Relaxed surfaces of CoRhGe2 (P21/m)

Miller indices refer to the conventional cell with roughly a = 5.6 Å, b = 3.2 Å, c = 6.3 Å, beta = 90.4°. A slab's termination, or an adsorbate's site, needn't be the most stable one. Unless it was free, the lattice is the bulk crystal's, which may come from another functional.

A (011) slab with H added as an adsorbate (12 Co, 24 Ge, 1 H and 12 Rh atoms, net moment 0.3 μB), relaxed in r2SCAN with the first 24 atoms held:
49
Lattice="7.0875 0 0 0.0356 11.1569 0 0 0 21.8868" pbc="T T F"
Ge 0.82 4.626 6.104
Ge 0.837 10.205 6.104
Ge 4.375 3.947 6.189
Ge 4.392 9.525 6.189
Rh 2.307 2.831 6.723
Rh 2.325 8.409 6.723
Co 5.852 0.032 6.827
Co 5.87 5.61 6.827
Rh 6.414 2.898 6.991
Co 2.836 5.538 7.027
Rh 6.432 8.477 6.991
Co 2.854 11.117 7.027
Ge 4.336 1.62 7.591
Ge 4.354 7.198 7.591
Ge 0.828 1.105 7.697
Ge 0.846 6.683 7.697
Ge 2.807 3.936 8.838
Ge 6.409 4.548 8.836
Ge 2.824 9.515 8.838
Ge 6.426 10.127 8.836
Co 4.329 0.009 9.558
Co 4.346 5.587 9.558
Rh 0.791 2.788 9.661
Rh 0.809 8.367 9.661
Rh 4.847 2.793 9.74
Rh 4.871 8.373 9.73
Co 1.297 -0.001 9.836
Co 1.321 5.576 9.851
Ge 6.322 1.036 10.56
Ge 2.835 1.655 10.561
Ge 6.345 6.63 10.555
Ge 2.862 7.224 10.566
Ge 4.83 4.48 11.655
Ge 4.826 10.055 11.706
Ge 1.261 3.964 11.762
Ge 1.325 9.549 11.805
Co 2.796 0.085 12.352
Rh 6.302 2.685 12.42
Rh 6.347 8.267 12.42
Co 2.828 5.55 12.462
Co 6.852 5.552 12.562
Co 6.883 11.13 12.57
Rh 3.308 2.822 12.741
Rh 3.349 8.325 12.673
Ge 1.253 1.641 13.223
Ge 1.297 7.184 13.197
Ge 4.791 0.977 13.283
Ge 4.837 6.546 13.263
H 3.001 4.406 13.584

A (011) slab with H added as an adsorbate (12 Co, 24 Ge, 1 H and 12 Rh atoms, net moment 0.2 μB), relaxed in r2SCAN with the first 24 atoms held:
49
Lattice="7.0875 0 0 0.0356 11.1569 0 0 0 21.8868" pbc="T T F"
Ge 0.82 4.626 6.104
Ge 0.837 10.205 6.104
Ge 4.375 3.947 6.189
Ge 4.392 9.525 6.189
Rh 2.307 2.831 6.723
Rh 2.325 8.409 6.723
Co 5.852 0.032 6.827
Co 5.87 5.61 6.827
Rh 6.414 2.898 6.991
Co 2.836 5.538 7.027
Rh 6.432 8.477 6.991
Co 2.854 11.117 7.027
Ge 4.336 1.62 7.591
Ge 4.354 7.198 7.591
Ge 0.828 1.105 7.697
Ge 0.846 6.683 7.697
Ge 2.807 3.936 8.838
Ge 6.409 4.548 8.836
Ge 2.824 9.515 8.838
Ge 6.426 10.127 8.836
Co 4.329 0.009 9.558
Co 4.346 5.587 9.558
Rh 0.791 2.788 9.661
Rh 0.809 8.367 9.661
Rh 4.855 2.801 9.709
Rh 4.869 8.379 9.724
Co 1.319 5.572 9.826
Co 1.326 11.155 9.836
Ge 6.317 1.038 10.529
Ge 2.848 1.646 10.545
Ge 6.341 6.617 10.542
Ge 2.861 7.219 10.541
Ge 4.82 4.466 11.692
Ge 4.84 10.115 11.736
Ge 1.317 3.957 11.804
Ge 1.343 9.523 11.788
Co 2.829 5.622 12.349
Co 2.795 0.039 12.368
Rh 6.331 2.669 12.363
Rh 6.34 8.274 12.377
Co 6.884 5.553 12.542
Co 6.954 11.126 12.523
Rh 3.37 8.333 12.644
Rh 3.343 2.74 12.663
Ge 1.293 7.219 13.193
Ge 1.261 1.688 13.258
Ge 4.852 6.541 13.264
Ge 4.848 0.965 13.417
H 4.975 0.451 14.873

A (011) slab with S added as an adsorbate (12 Co, 24 Ge, 12 Rh and 1 S atoms, net moment 0.1 μB), relaxed in r2SCAN with the first 24 atoms held:
49
Lattice="7.0875 0 0 0.0356 11.1569 0 0 0 21.8868" pbc="T T F"
Ge 0.82 4.626 6.104
Ge 0.837 10.205 6.104
Ge 4.375 3.947 6.189
Ge 4.392 9.525 6.189
Rh 2.307 2.831 6.723
Rh 2.325 8.409 6.723
Co 5.852 0.032 6.827
Co 5.87 5.61 6.827
Rh 6.414 2.898 6.991
Co 2.836 5.538 7.027
Rh 6.432 8.477 6.991
Co 2.854 11.117 7.027
Ge 4.336 1.62 7.591
Ge 4.354 7.198 7.591
Ge 0.828 1.105 7.697
Ge 0.846 6.683 7.697
Ge 2.807 3.936 8.838
Ge 6.409 4.548 8.836
Ge 2.824 9.515 8.838
Ge 6.426 10.127 8.836
Co 4.329 0.009 9.558
Co 4.346 5.587 9.558
Rh 0.791 2.788 9.661
Rh 0.809 8.367 9.661
Rh 4.856 2.807 9.739
Co 1.31 0.009 9.806
Rh 4.861 8.371 9.753
Co 1.313 5.571 9.854
Ge 6.333 1.038 10.542
Ge 2.851 1.644 10.533
Ge 6.349 6.617 10.597
Ge 2.849 7.197 10.606
Ge 1.354 3.971 11.725
Ge 4.874 4.529 11.73
Ge 1.399 9.579 11.723
Ge 4.897 10.073 11.679
Co 2.861 0.064 12.343
Rh 6.368 2.685 12.376
Rh 6.44 8.307 12.395
Co 2.859 5.626 12.499
Co 6.952 11.128 12.544
Rh 3.378 2.767 12.626
Rh 3.396 8.37 12.635
Co 6.964 5.581 12.651
Ge 1.319 1.656 13.182
Ge 4.866 0.975 13.271
Ge 4.925 6.65 13.365
Ge 1.318 7.584 13.621
S 1.399 5.459 14.305

A (011) slab with S added as an adsorbate (12 Co, 24 Ge, 12 Rh and 1 S atoms, net moment 0.5 μB), relaxed in r2SCAN with the first 24 atoms held:
49
Lattice="7.0875 0 0 0.0356 11.1569 0 0 0 21.8868" pbc="T T F"
Ge 0.82 4.626 6.104
Ge 0.837 10.205 6.104
Ge 4.375 3.947 6.189
Ge 4.392 9.525 6.189
Rh 2.307 2.831 6.723
Rh 2.325 8.409 6.723
Co 5.852 0.032 6.827
Co 5.87 5.61 6.827
Rh 6.414 2.898 6.991
Co 2.836 5.538 7.027
Rh 6.432 8.477 6.991
Co 2.854 11.117 7.027
Ge 4.336 1.62 7.591
Ge 4.354 7.198 7.591
Ge 0.828 1.105 7.697
Ge 0.846 6.683 7.697
Ge 2.807 3.936 8.838
Ge 6.409 4.548 8.836
Ge 2.824 9.515 8.838
Ge 6.426 10.127 8.836
Co 4.329 0.009 9.558
Co 4.346 5.587 9.558
Rh 0.791 2.788 9.661
Rh 0.809 8.367 9.661
Rh 4.849 2.785 9.737
Rh 4.884 8.365 9.736
Co 1.332 5.588 9.836
Co 1.343 11.148 9.824
Ge 6.334 1.001 10.555
Ge 2.835 1.613 10.561
Ge 6.366 6.588 10.6
Ge 2.871 7.254 10.569
Ge 4.793 4.51 11.621
Ge 1.389 3.96 11.698
Ge 4.85 10.053 11.735
Ge 1.324 9.558 11.808
Rh 6.327 2.778 12.272
Co 2.803 0.063 12.434
Co 2.866 5.62 12.382
Rh 6.342 8.223 12.399
Co 6.942 0.072 12.618
Rh 3.364 2.758 12.618
Rh 3.361 8.303 12.724
Co 6.939 5.429 12.827
Ge 4.888 0.986 13.329
Ge 4.884 6.522 13.343
Ge 1.283 7.226 13.253
Ge 1.268 1.844 13.471
S 7.014 3.743 14.335

A (011) slab (12 Co, 24 Ge and 12 Rh atoms), relaxed in r2SCAN with the first 24 atoms held:
48
Lattice="7.0875 0 0 0.0356 11.1569 0 0 0 21.8868" pbc="T T F"
Ge 0.82 4.626 6.104
Ge 0.837 10.205 6.104
Ge 4.375 3.947 6.189
Ge 4.392 9.525 6.189
Rh 2.307 2.831 6.723
Rh 2.325 8.409 6.723
Co 5.852 0.032 6.827
Co 5.87 5.61 6.827
Rh 6.414 2.898 6.991
Co 2.836 5.538 7.027
Rh 6.432 8.477 6.991
Co 2.854 11.117 7.027
Ge 4.336 1.62 7.591
Ge 4.354 7.198 7.591
Ge 0.828 1.105 7.697
Ge 0.846 6.683 7.697
Ge 2.807 3.936 8.838
Ge 6.409 4.548 8.836
Ge 2.824 9.515 8.838
Ge 6.426 10.127 8.836
Co 4.329 0.009 9.558
Co 4.346 5.587 9.558
Rh 0.791 2.788 9.661
Rh 0.809 8.367 9.661
Rh 4.856 2.792 9.725
Rh 4.876 8.374 9.723
Co 1.318 5.574 9.83
Co 1.336 11.153 9.829
Ge 2.841 1.645 10.55
Ge 6.343 6.612 10.548
Ge 2.861 7.226 10.546
Ge 6.325 1.035 10.554
Ge 4.812 4.473 11.69
Ge 4.83 10.056 11.692
Ge 1.304 3.96 11.797
Ge 1.323 9.542 11.794
Co 2.806 0.043 12.362
Rh 6.314 2.682 12.402
Co 2.826 5.62 12.351
Rh 6.334 8.26 12.395
Co 6.875 5.548 12.559
Co 6.893 11.126 12.562
Rh 3.331 2.749 12.667
Rh 3.348 8.328 12.666
Ge 1.266 1.633 13.2
Ge 1.283 7.212 13.194
Ge 4.82 0.955 13.286
Ge 4.838 6.535 13.275
